Relaxed structures: I4/mmm Ba2ZrO4(001) on Pnma Sb2Se3(101)

4 cells of Ba2ZrO4(001) on 1 of Sb2Se3(101), with [010] along [010]; the film is strained by −0.1% and −4.5% in the plane and +1.8% along its normal. The learned potential PET-MAD placed the film on the substrate, for up to three pairs of terminations. DFT then relaxed up to 6 Å on each side of the interface, with the rest of the substrate held and the rest of the film rigid, and the same atoms of each slab alone.

The interface (24 Ba, 48 O, 24 Sb, 36 Se and 12 Zr atoms), relaxed in r2SCAN+rVV10:
144
Lattice="3.9915 0 0 0 16.7098 0 0 0 60.48" pbc="T T F"
Se 2.996 14.915 7.321
Se 0.998 11.791 8.579
Se 0.988 8.284 9.017
Sb 1.002 14.415 8.978
Sb 2.983 6.592 9.478
Se 0.995 4.117 10.441
Sb 2.994 11.035 10.405
Sb 2.987 1.997 11.056
Se 2.996 13.41 11.415
Se 0.995 0.184 11.78
Se 2.987 6.963 12.074
Se 1.001 10.396 12.589
Sb 0.987 5.099 12.82
Se 2.994 2.97 13.451
Sb 0.998 12.845 13.467
Sb 0.998 0.626 14.431
Se 2.994 15.548 14.594
Sb 2.994 9.497 14.932
Se 2.994 12.143 15.309
Se 2.994 6.311 15.503
Se 0.998 9.389 16.724
Se 0.998 3.556 16.919
Sb 0.998 6.202 17.296
Se 0.998 0.151 17.634
Sb 2.994 15.073 17.797
Sb 2.994 2.855 18.761
Se 0.998 12.729 18.777
Sb 2.994 10.597 19.392
Se 2.994 5.293 19.668
Se 0.998 8.777 20.149
Se 2.994 15.53 20.43
Se 0.998 2.304 20.911
Sb 0.998 13.71 21.187
Sb 0.998 4.742 21.818
Se 2.994 11.578 21.802
Sb 0.998 9.234 22.782
Se 2.994 7.446 22.945
Sb 2.994 1.395 23.283
Se 2.994 4.041 23.66
Se 2.994 14.918 23.855
Se 0.998 1.286 25.076
Se 0.998 12.164 25.27
Sb 0.998 14.809 25.647
Se 0.998 8.759 25.985
Sb 2.994 6.971 26.148
Sb 2.994 11.462 27.112
Se 1.065 4.396 27.284
Sb 3.06 2.334 27.984
Se 2.983 13.882 28.063
Se 1.08 0.487 28.833
Se 3.049 7.281 28.811
Se 0.978 10.872 29.081
Sb 1.065 5.473 29.63
Sb 0.91 13.193 30.226
Se 3.059 3.391 30.347
Sb 2.988 9.713 31.209
Sb 1.138 0.868 31.436
Se 3.125 15.845 31.8
Se 2.97 12.264 31.997
Se 0.989 9.099 32.822
O 2.517 0.959 35.242
O 2.554 5.072 35.31
O 2.618 9.245 35.315
Ba 0.558 11.368 35.346
O 2.543 13.448 35.287
Ba 0.54 15.502 35.321
Ba 0.548 3.017 35.366
Ba 0.538 7.098 35.418
O 2.549 15.533 37.335
O 0.543 0.907 37.36
Zr 2.539 0.902 37.352
O 2.546 2.988 37.391
O 0.554 5.061 37.413
Zr 2.549 5.071 37.425
O 2.555 7.162 37.409
O 0.572 9.245 37.446
Zr 2.565 9.261 37.39
O 2.556 11.352 37.371
Zr 2.549 13.441 37.38
O 0.553 13.457 37.403
Ba 0.551 2.969 39.441
Ba 0.561 11.353 39.44
Ba 0.551 15.53 39.427
O 2.539 0.895 39.522
Ba 0.561 7.186 39.453
O 2.55 13.457 39.543
O 2.551 5.069 39.563
O 2.571 9.274 39.562
O 0.557 2.995 42.087
O 0.557 7.172 42.087
O 0.557 11.35 42.087
O 0.557 15.527 42.087
Ba 2.553 0.907 42.196
Ba 2.553 5.084 42.196
Ba 2.553 9.262 42.196
Ba 2.553 13.439 42.196
O 0.557 0.907 44.232
Zr 0.557 2.995 44.232
O 2.552 2.995 44.232
O 0.557 5.084 44.232
Zr 0.557 7.173 44.232
O 2.552 7.173 44.232
O 0.557 9.262 44.232
Zr 0.557 11.35 44.232
O 2.552 11.35 44.232
O 0.557 13.439 44.232
Zr 0.557 15.527 44.232
O 2.552 15.528 44.232
Ba 2.553 0.906 46.268
Ba 2.553 5.084 46.268
Ba 2.553 9.261 46.268
Ba 2.553 13.439 46.268
O 0.557 2.995 46.378
O 0.557 7.172 46.378
O 0.557 11.35 46.378
O 0.557 15.527 46.378
O 2.55 0.914 48.903
O 2.55 5.092 48.903
O 2.55 9.269 48.903
O 2.55 13.447 48.903
Ba 0.554 2.995 49.017
Ba 0.554 7.172 49.017
Ba 0.554 11.35 49.017
Ba 0.554 15.527 49.017
O 0.554 0.887 51.051
Zr 2.548 0.909 51.073
O 2.55 2.994 51.085
O 0.554 5.064 51.051
Zr 2.548 5.087 51.073
O 2.55 7.172 51.085
O 0.554 9.242 51.051
Zr 2.548 9.264 51.073
O 2.55 11.349 51.085
O 0.554 13.419 51.051
Zr 2.548 13.442 51.073
O 2.55 15.527 51.085
Ba 0.557 2.997 53.083
Ba 0.557 7.175 53.083
Ba 0.557 11.352 53.083
Ba 0.557 15.53 53.083
O 2.546 0.911 53.165
O 2.546 5.088 53.165
O 2.546 9.266 53.165
O 2.546 13.443 53.165

The strained slab of I4/mmm Ba2ZrO4(001) alone (24 Ba, 48 O and 12 Zr atoms), relaxed in r2SCAN+rVV10:
84
Lattice="3.9915 0 0 0 16.7098 0 0 0 32" pbc="T T F"
O 2.565 0.909 7.061
Ba 0.567 3.034 7.144
O 2.564 5.087 7.06
Ba 0.568 7.212 7.145
O 2.564 9.266 7.06
Ba 0.566 11.389 7.144
O 2.564 13.442 7.061
Ba 0.566 15.566 7.145
O 2.563 2.997 9.144
O 2.564 7.175 9.145
O 2.563 11.352 9.147
O 2.564 15.529 9.147
O 0.568 0.852 9.173
Zr 2.563 0.928 9.155
O 0.568 5.03 9.173
Zr 2.563 5.105 9.155
O 0.568 9.208 9.171
Zr 2.563 9.283 9.155
O 0.568 13.385 9.171
Zr 2.563 13.46 9.156
Ba 0.569 3.013 11.214
Ba 0.567 7.19 11.213
Ba 0.569 11.367 11.213
Ba 0.568 15.545 11.213
O 2.564 0.924 11.319
O 2.564 5.1 11.319
O 2.564 9.277 11.319
O 2.563 13.455 11.319
O 0.571 3.017 13.856
O 0.571 7.195 13.856
O 0.571 11.372 13.856
O 0.571 15.55 13.856
Ba 2.567 0.929 13.965
Ba 2.567 5.106 13.965
Ba 2.567 9.284 13.965
Ba 2.567 13.461 13.965
O 0.571 0.929 16.001
Zr 0.571 3.018 16.001
O 2.566 3.018 16.001
O 0.571 5.106 16.001
Zr 0.571 7.195 16.001
O 2.566 7.195 16.001
O 0.571 9.284 16.001
Zr 0.571 11.372 16.001
O 2.566 11.373 16.001
O 0.571 13.461 16.001
Zr 0.571 15.55 16.001
O 2.566 15.55 16.001
Ba 2.566 0.929 18.037
Ba 2.566 5.106 18.037
Ba 2.566 9.284 18.037
Ba 2.566 13.461 18.037
O 0.571 3.017 18.147
O 0.571 7.194 18.147
O 0.571 11.372 18.147
O 0.571 15.549 18.147
O 2.563 0.936 20.672
O 2.563 5.114 20.672
O 2.563 9.291 20.672
O 2.563 13.469 20.672
Ba 0.568 3.017 20.787
Ba 0.568 7.195 20.787
Ba 0.568 11.372 20.787
Ba 0.568 15.55 20.787
O 0.568 0.909 22.82
Zr 2.562 0.932 22.842
O 0.568 5.087 22.82
Zr 2.562 5.109 22.842
O 0.568 9.264 22.82
Zr 2.562 9.287 22.842
O 0.568 13.441 22.82
Zr 2.562 13.464 22.842
O 2.563 3.017 22.854
O 2.563 7.194 22.854
O 2.563 11.372 22.854
O 2.563 15.549 22.854
O 2.56 0.933 24.934
Ba 0.571 3.02 24.852
O 2.56 5.111 24.934
Ba 0.571 7.197 24.852
O 2.56 9.288 24.934
Ba 0.571 11.374 24.852
O 2.56 13.466 24.934
Ba 0.571 15.552 24.852
